Relaxed structures: Fm-3m KCl(100) on Fm-3m LaP(100)

1 cell of KCl(100) on 1 of LaP(100), with [01-1] along [011]; the film is strained by −3.0% and −3.0% in the plane and +0.8% along its normal. The learned potential PET-MAD placed the film on the substrate, for up to three pairs of terminations. DFT then relaxed up to 6 Å on each side of the interface, with the rest of the substrate held and the rest of the film rigid, and the same atoms of each slab alone.

The interface (6 Cl, 6 K, 8 La and 8 P atoms), relaxed in r2SCAN+rVV10:
28
Lattice="4.2778 0 0 0 4.2778 0 0 0 53.76" pbc="T T F"
P 4.277 0.009 6.936
La 2.141 2.151 6.987
La 0.003 0.008 9.931
P 2.133 2.144 9.899
P 0 0 12.911
La 2.139 2.139 12.911
La 0 0 15.936
P 2.139 2.139 15.936
P 0 0 18.961
La 2.139 2.139 18.961
La 0 0 21.985
P 2.139 2.139 21.985
La 2.136 2.135 25.009
P 4.275 4.273 25.016
P 2.134 2.132 27.986
La 4.272 4.271 28.002
Cl 4.267 4.268 31.121
K 2.128 2.129 31.197
K 4.262 0.002 34.292
Cl 2.123 2.141 34.311
Cl 4.263 0.009 37.436
K 2.124 2.147 37.436
K 4.263 0.009 40.58
Cl 2.124 2.147 40.58
Cl 4.268 0.013 43.722
K 2.131 2.152 43.722
K 4.263 0.011 46.839
Cl 2.123 2.15 46.862

The strained slab of Fm-3m KCl(100) alone (6 Cl and 6 K atoms), relaxed in r2SCAN+rVV10:
12
Lattice="4.2778 0 0 0 4.2778 0 0 0 28.8" pbc="T T F"
Cl 4.253 0.015 6.551
K 2.118 2.154 6.562
K 4.262 0.022 9.688
Cl 2.12 2.164 9.685
Cl 4.266 0.022 12.822
K 2.127 2.161 12.822
K 4.266 0.022 15.966
Cl 2.127 2.161 15.966
Cl 4.27 0.026 19.109
K 2.133 2.165 19.108
K 4.265 0.025 22.226
Cl 2.126 2.164 22.249
